Relaxed structures: P-3m1 CaMg2As2(10-11) on Pnnm InS(010)

2 cells of CaMg2As2(10-11) on 4 of InS(010), with [1-210] along [100]; the film is strained by +3.5% and −1.5% in the plane and −0.5% along its normal. The learned potential PET-MAD placed the film on the substrate, for up to three pairs of terminations. DFT then relaxed up to 6 Å on each side of the interface, with the rest of the substrate held and the rest of the film rigid, and the same atoms of each slab alone.

The interface (24 As, 12 Ca, 40 In, 24 Mg and 40 S atoms), relaxed in r2SCAN+rVV10:
140
Lattice="0 4.4877 0 -15.8176 0 0 0 0 60.48" pbc="T T F"
S -13.856 1.84 7.539
S -9.901 1.84 7.539
S -5.947 1.84 7.539
S -1.993 1.84 7.539
In -11.882 0.785 8.523
In -7.928 0.785 8.523
In -3.974 0.785 8.523
In -0.019 0.785 8.523
In -11.862 3.924 10.95
In -7.908 3.924 10.95
In -3.953 3.924 10.95
In 0.001 3.924 10.95
S -13.84 2.329 11.286
S -9.886 2.329 11.286
S -5.932 2.329 11.286
S -1.977 2.329 11.286
S -11.863 0.085 13.383
S -7.909 0.085 13.383
S -3.954 0.085 13.383
S 0 0.085 13.383
In -13.84 1.684 13.743
In -9.886 1.684 13.743
In -5.932 1.684 13.743
In -1.977 1.684 13.743
In -13.84 2.804 16.293
In -9.886 2.804 16.293
In -5.932 2.804 16.293
In -1.977 2.804 16.293
S -11.863 4.403 16.654
S -7.909 4.403 16.654
S -3.954 4.403 16.654
S 0 4.403 16.654
S -13.84 2.159 18.733
S -9.886 2.159 18.733
S -5.932 2.159 18.733
S -1.977 2.159 18.733
In -11.863 0.56 19.093
In -7.909 0.56 19.093
In -3.954 0.56 19.093
In 0 0.56 19.093
In -11.863 3.928 21.643
In -7.909 3.928 21.643
In -3.954 3.928 21.643
In 0 3.928 21.643
S -13.84 2.328 22.004
S -9.886 2.328 22.004
S -5.932 2.328 22.004
S -1.977 2.328 22.004
S -11.863 0.085 24.082
S -7.909 0.085 24.082
S -3.954 0.085 24.082
S 0 0.085 24.082
In -13.84 1.684 24.443
In -9.886 1.684 24.443
In -5.932 1.684 24.443
In -1.977 1.684 24.443
In -13.84 2.804 26.993
In -9.886 2.804 26.993
In -5.932 2.804 26.993
In -1.977 2.804 26.993
S -11.863 4.403 27.354
S -7.909 4.403 27.354
S -3.954 4.403 27.354
S 0 4.403 27.354
S -13.921 2.107 29.405
S -1.899 2.107 29.441
S -5.881 2.203 29.429
S -9.921 2.243 29.459
In -11.885 0.635 29.72
In -3.922 0.585 29.759
In -7.911 0.662 29.847
In -0.005 0.352 29.892
In -11.837 3.707 32.059
In -3.762 3.694 32.17
S -13.639 2.032 32.58
In -15.79 3.547 32.563
In -7.918 0.405 32.688
S -6.065 2.938 32.691
S -2.057 2 32.864
S -9.738 3.037 33.101
Mg -14.039 1.489 34.903
Mg -6.201 3.379 35.025
As -15.487 3.773 35.346
As -7.592 1.119 35.445
Ca -1.895 1.414 35.646
Ca -9.819 3.52 35.797
As -3.865 3.557 36.094
As -11.806 1.343 36.153
Mg -5.122 1.241 36.796
Mg -13.051 3.635 36.804
Mg -0.24 3.61 38.047
Mg -8.141 1.257 38.082
As -1.477 1.356 38.747
As -9.387 3.518 38.794
Ca -11.528 1.322 39.09
Ca -3.603 3.564 39.069
As -5.753 1.313 39.344
As -13.686 3.563 39.344
Mg -14.925 1.312 40.04
Mg -7.016 3.555 40.04
Mg -1.954 1.33 41.383
Mg -9.863 3.574 41.383
As -11.138 1.332 42.083
As -3.229 3.575 42.083
Ca -5.348 1.317 42.362
Ca -13.257 3.561 42.362
As -15.377 1.308 42.642
As -7.469 3.552 42.642
Mg -8.745 1.312 43.343
Mg -0.836 3.555 43.343
Mg -11.592 1.33 44.686
Mg -3.683 3.574 44.686
As -4.957 1.332 45.386
As -12.866 3.575 45.386
Ca -14.986 1.317 45.664
Ca -7.077 3.561 45.664
As -9.197 1.308 45.945
As -1.288 3.552 45.945
Mg -2.565 1.312 46.645
Mg -10.473 3.555 46.645
Mg -5.412 1.33 47.989
Mg -13.32 3.574 47.989
As -14.601 1.325 48.648
As -6.693 3.569 48.648
Ca -8.803 1.314 48.963
Ca -0.895 3.558 48.963
As -3.031 1.32 49.261
As -10.94 3.564 49.261
Mg -12.236 1.322 49.954
Mg -4.327 3.566 49.954
Mg -15.118 1.319 51.23
Mg -7.21 3.563 51.23
As -8.455 1.318 52.003
As -0.546 3.562 52.003
Ca -2.593 1.323 52.211
Ca -10.502 3.567 52.211
As -12.665 1.316 52.576
As -4.756 3.56 52.576
Mg -6.045 1.316 52.952
Mg -13.954 3.56 52.952

The strained slab of P-3m1 CaMg2As2(10-11) alone (24 As, 12 Ca and 24 Mg atoms), relaxed in r2SCAN+rVV10:
60
Lattice="0 4.4877 0 -15.8176 0 0 0 0 32" pbc="T T F"
Mg -14.309 1.321 7.061
Mg -6.4 3.565 7.061
As -7.688 1.32 7.435
As -15.597 3.564 7.435
Ca -1.941 1.316 7.81
Ca -9.85 3.56 7.81
As -11.899 1.317 8.014
As -3.99 3.561 8.014
Mg -5.232 1.318 8.788
Mg -13.141 3.562 8.788
Mg -8.113 1.317 10.059
Mg -0.204 3.561 10.059
As -1.503 1.318 10.759
As -9.412 3.562 10.759
Ca -11.547 1.318 11.054
Ca -3.638 3.562 11.054
As -5.75 1.315 11.371
As -13.659 3.559 11.371
Mg -14.94 1.312 12.027
Mg -7.031 3.556 12.027
Mg -1.969 1.331 13.37
Mg -9.878 3.575 13.37
As -11.152 1.333 14.071
As -3.243 3.576 14.071
Ca -5.363 1.318 14.349
Ca -13.272 3.562 14.349
As -15.392 1.309 14.63
As -7.483 3.553 14.63
Mg -8.759 1.312 15.33
Mg -0.851 3.556 15.33
Mg -11.606 1.331 16.673
Mg -3.698 3.575 16.673
As -4.972 1.333 17.374
As -12.881 3.576 17.374
Ca -15 1.318 17.652
Ca -7.091 3.562 17.652
As -9.212 1.309 17.933
As -1.303 3.553 17.933
Mg -2.579 1.312 18.633
Mg -10.488 3.556 18.633
Mg -5.426 1.331 19.976
Mg -13.335 3.575 19.976
As -14.616 1.326 20.635
As -6.707 3.57 20.635
Ca -8.818 1.315 20.951
Ca -0.909 3.559 20.951
As -3.045 1.321 21.249
As -10.954 3.565 21.249
Mg -12.251 1.323 21.942
Mg -4.342 3.567 21.942
Mg -15.133 1.32 23.218
Mg -7.224 3.564 23.218
As -8.469 1.319 23.991
As -0.56 3.563 23.991
Ca -2.608 1.324 24.199
Ca -10.516 3.567 24.199
As -12.679 1.317 24.564
As -4.77 3.561 24.564
Mg -6.06 1.317 24.939
Mg -13.969 3.561 24.939
